Relaxed structures: P63/mmc Mg(10-11) on Pm-3m TiTc(100)

4 cells of Mg(10-11) on 8 of TiTc(100), with [11-2-3] along [010]; the film is strained by +2.2% and +0.6% in the plane and −1.1% along its normal. The learned potential PET-MAD placed the film on the substrate, for up to three pairs of terminations. DFT then relaxed up to 6 Å on each side of the interface, with the rest of the substrate held and the rest of the film rigid, and the same atoms of each slab alone.

The interface (Mg40Tc32Ti32), relaxed in r2SCAN+rVV10:
104
Lattice="-6.1761 0 0 -3.088 -12.3522 0 0 0 35.84" pbc="T T F"
Ti -6.167 -9.266 6.801
Ti -3.079 -9.266 6.801
Ti -6.167 -6.178 6.801
Ti -3.079 -6.178 6.801
Ti -6.168 -3.09 6.801
Ti -3.079 -3.09 6.801
Ti -6.168 -0.002 6.801
Ti -3.079 -0.002 6.801
Tc -7.714 -10.809 8.088
Tc -4.626 -10.809 8.088
Tc -7.714 -7.721 8.088
Tc -4.626 -7.721 8.088
Tc -4.626 -4.633 8.088
Tc -1.538 -4.633 8.088
Tc -4.626 -1.545 8.088
Tc -1.538 -1.545 8.088
Ti -6.172 -9.263 9.725
Ti -3.083 -9.263 9.725
Ti -6.172 -6.175 9.725
Ti -3.084 -6.175 9.725
Ti -6.172 -3.087 9.725
Ti -3.084 -3.087 9.725
Ti -6.172 0.001 9.725
Ti -3.084 0.001 9.725
Tc -7.717 -10.808 11.217
Tc -4.629 -10.808 11.217
Tc -7.717 -7.72 11.217
Tc -4.629 -7.72 11.217
Tc -4.629 -4.632 11.217
Tc -1.541 -4.632 11.217
Tc -4.629 -1.544 11.217
Tc -1.541 -1.544 11.217
Ti -6.175 -6.186 12.721
Ti -6.178 -3.078 12.718
Ti -3.088 -12.34 12.768
Ti -6.172 -9.273 12.771
Ti -3.085 -9.252 12.799
Ti -3.089 -6.18 12.781
Ti -3.092 -3.084 12.776
Ti -3.09 -0.009 12.79
Tc -7.717 -10.806 14.308
Tc -4.627 -10.806 14.308
Tc -7.735 -7.725 14.339
Tc -4.613 -7.72 14.339
Tc -4.611 -4.629 14.314
Tc -1.583 -4.637 14.312
Tc -4.622 -1.536 14.33
Tc -1.567 -1.537 14.326
Ti -6.187 -6.184 15.642
Ti -6.2 -3.082 15.63
Ti -3.09 -12.277 15.811
Ti -6.166 -9.33 15.809
Ti -3.077 -9.24 15.943
Ti -3.093 -6.164 15.915
Ti -3.109 -3.099 15.892
Ti -3.093 -0.023 15.918
Tc -7.689 -10.792 17.314
Tc -4.618 -10.799 17.309
Tc -7.366 -7.64 17.433
Tc -4.958 -7.608 17.416
Tc -5.024 -4.623 17.402
Tc -1.238 -4.631 17.427
Tc -5.001 -1.653 17.388
Tc -1.243 -1.657 17.4
Mg -3.078 -0.159 18.926
Mg -3.044 -9.137 18.996
Mg -3.111 -6.161 19.012
Mg -3.203 -3.194 18.976
Mg -3.079 -12.181 19.206
Mg -6.064 -9.414 19.248
Mg -6.174 -6.133 19.556
Mg -6.354 -3.015 19.569
Mg -7.055 -11.138 21.571
Mg -7.659 -8.03 21.552
Mg -2.007 -4.868 21.559
Mg -2.825 -1.788 21.6
Mg -3.929 -10.485 21.777
Mg -4.46 -7.376 21.82
Mg -5.008 -4.248 21.943
Mg -5.924 -1.165 22.036
Mg -5.867 -9.339 23.964
Mg -6.639 -6.251 23.964
Mg -1.234 -3.163 23.964
Mg -2.006 -0.075 23.964
Mg -8.164 -11.592 24.376
Mg -2.76 -8.504 24.376
Mg -3.532 -5.416 24.376
Mg -4.304 -2.328 24.376
Mg -4.189 -10.543 26.339
Mg -4.961 -7.455 26.339
Mg -5.733 -4.367 26.339
Mg -0.329 -1.279 26.339
Mg -7.264 -9.706 26.78
Mg -1.86 -6.618 26.78
Mg -2.632 -3.53 26.78
Mg -3.404 -0.442 26.78
Mg -8.702 -11.757 28.771
Mg -3.298 -8.669 28.771
Mg -4.07 -5.581 28.771
Mg -4.842 -2.493 28.771
Mg -5.565 -10.888 29.13
Mg -6.337 -7.8 29.13
Mg -7.109 -4.712 29.13
Mg -1.705 -1.624 29.13

The strained slab of P63/mmc Mg(10-11) alone (Mg40), relaxed in r2SCAN+rVV10:
40
Lattice="-6.1761 0 0 -3.088 -12.3522 0 0 0 23.04" pbc="T T F"
Mg -8.471 -10.036 6.434
Mg -3.067 -6.948 6.434
Mg -3.839 -3.86 6.434
Mg -4.611 -0.772 6.434
Mg -4.567 -12.245 6.806
Mg -5.339 -9.157 6.806
Mg -6.111 -6.069 6.806
Mg -6.883 -2.981 6.806
Mg -6.775 -11.211 8.844
Mg -7.547 -8.123 8.844
Mg -2.143 -5.035 8.844
Mg -2.915 -1.947 8.844
Mg -3.686 -10.368 9.278
Mg -4.458 -7.28 9.278
Mg -5.23 -4.192 9.278
Mg -6.002 -1.104 9.278
Mg -5.913 -9.331 11.315
Mg -6.685 -6.243 11.315
Mg -1.281 -3.155 11.315
Mg -2.053 -0.067 11.315
Mg -8.21 -11.584 11.728
Mg -2.806 -8.496 11.728
Mg -3.578 -5.408 11.728
Mg -4.35 -2.32 11.728
Mg -4.235 -10.535 13.691
Mg -5.007 -7.447 13.691
Mg -5.779 -4.359 13.691
Mg -0.375 -1.271 13.691
Mg -7.31 -9.697 14.132
Mg -1.906 -6.609 14.132
Mg -2.678 -3.521 14.132
Mg -3.45 -0.433 14.132
Mg -8.748 -11.748 16.123
Mg -3.344 -8.661 16.123
Mg -4.116 -5.572 16.123
Mg -4.888 -2.484 16.123
Mg -5.612 -10.879 16.482
Mg -6.383 -7.791 16.482
Mg -7.156 -4.703 16.482
Mg -1.751 -1.615 16.482

The interface (Mg40Tc32Ti32), relaxed in r2SCAN+rVV10:
104
Lattice="-6.1761 0 0 -3.088 -12.3522 0 0 0 35.84" pbc="T T F"
Tc -7.718 -10.807 6.715
Tc -4.63 -10.807 6.715
Tc -7.718 -7.719 6.715
Tc -4.63 -7.719 6.715
Tc -4.63 -4.631 6.715
Tc -1.542 -4.631 6.715
Tc -4.63 -1.543 6.715
Tc -1.542 -1.543 6.715
Ti -9.261 -12.351 8.061
Ti -6.172 -12.351 8.061
Ti -6.172 -9.262 8.061
Ti -3.084 -9.262 8.061
Ti -6.172 -6.174 8.061
Ti -3.084 -6.174 8.061
Ti -6.172 -3.086 8.061
Ti -3.084 -3.086 8.061
Tc -7.718 -10.808 9.603
Tc -4.63 -10.808 9.603
Tc -7.718 -7.72 9.603
Tc -4.63 -7.72 9.603
Tc -4.63 -4.631 9.603
Tc -1.542 -4.631 9.603
Tc -4.63 -1.543 9.603
Tc -1.542 -1.543 9.603
Ti -6.177 -9.264 11.171
Ti -3.089 -9.264 11.171
Ti -6.177 -6.176 11.171
Ti -3.089 -6.176 11.171
Ti -6.177 -3.088 11.171
Ti -3.089 -3.088 11.171
Ti -3.089 0 11.171
Ti -0.001 0 11.171
Tc -7.723 -10.808 12.705
Tc -4.636 -10.808 12.701
Tc -7.715 -7.72 12.703
Tc -4.628 -7.719 12.702
Tc -4.631 -4.631 12.705
Tc -1.543 -4.632 12.704
Tc -4.639 -1.544 12.705
Tc -1.551 -1.544 12.703
Ti -6.173 -9.263 14.223
Ti -3.082 -9.264 14.218
Ti -6.162 -6.174 14.225
Ti -3.074 -6.175 14.223
Ti -6.181 -3.087 14.225
Ti -3.097 -3.088 14.227
Ti -3.107 0 14.226
Ti -0.015 0 14.22
Tc -4.646 -10.808 15.836
Tc -7.697 -7.715 15.847
Tc -4.609 -7.714 15.841
Tc -1.535 -4.628 15.845
Tc -1.57 -1.546 15.839
Tc -7.732 -10.812 15.856
Tc -4.621 -4.63 15.853
Tc -4.655 -1.55 15.857
Ti -6.143 -9.252 17.186
Ti -3.075 -9.254 17.174
Ti -6.122 -6.159 17.2
Ti -3.025 -6.163 17.196
Ti -6.211 -3.088 17.202
Ti -3.103 -3.088 17.209
Ti -3.13 -0.009 17.2
Ti -0.072 -0.012 17.182
Mg -7.8 -10.853 19.299
Mg -4.711 -10.753 19.432
Mg -7.538 -7.724 19.41
Mg -4.482 -7.7 19.41
Mg -4.609 -4.649 19.423
Mg -4.78 -1.59 19.411
Mg -1.489 -4.611 19.495
Mg -1.659 -1.502 19.505
Mg -2.86 -6.384 21.746
Mg -3.246 -3.261 21.74
Mg -3.572 -0.074 21.662
Mg -8.139 -9.426 21.851
Mg -5.903 -5.978 21.909
Mg -3.605 -12.041 21.984
Mg -6.299 -2.807 21.987
Mg -5.02 -9.04 22.102
Mg -6.248 -10.918 24.146
Mg -7.02 -7.83 24.146
Mg -1.616 -4.742 24.146
Mg -2.388 -1.654 24.146
Mg -3.142 -10.084 24.558
Mg -3.914 -6.995 24.558
Mg -4.686 -3.907 24.558
Mg -5.458 -0.819 24.558
Mg -4.571 -12.122 26.521
Mg -5.343 -9.034 26.521
Mg -6.115 -5.946 26.521
Mg -6.887 -2.858 26.521
Mg -7.646 -11.285 26.962
Mg -2.242 -8.197 26.962
Mg -3.014 -5.109 26.962
Mg -3.786 -2.021 26.962
Mg -3.68 -10.248 28.953
Mg -4.452 -7.16 28.953
Mg -5.224 -4.072 28.953
Mg -5.996 -0.984 28.953
Mg -6.719 -9.379 29.312
Mg -7.491 -6.291 29.312
Mg -2.087 -3.203 29.312
Mg -2.859 -0.115 29.312
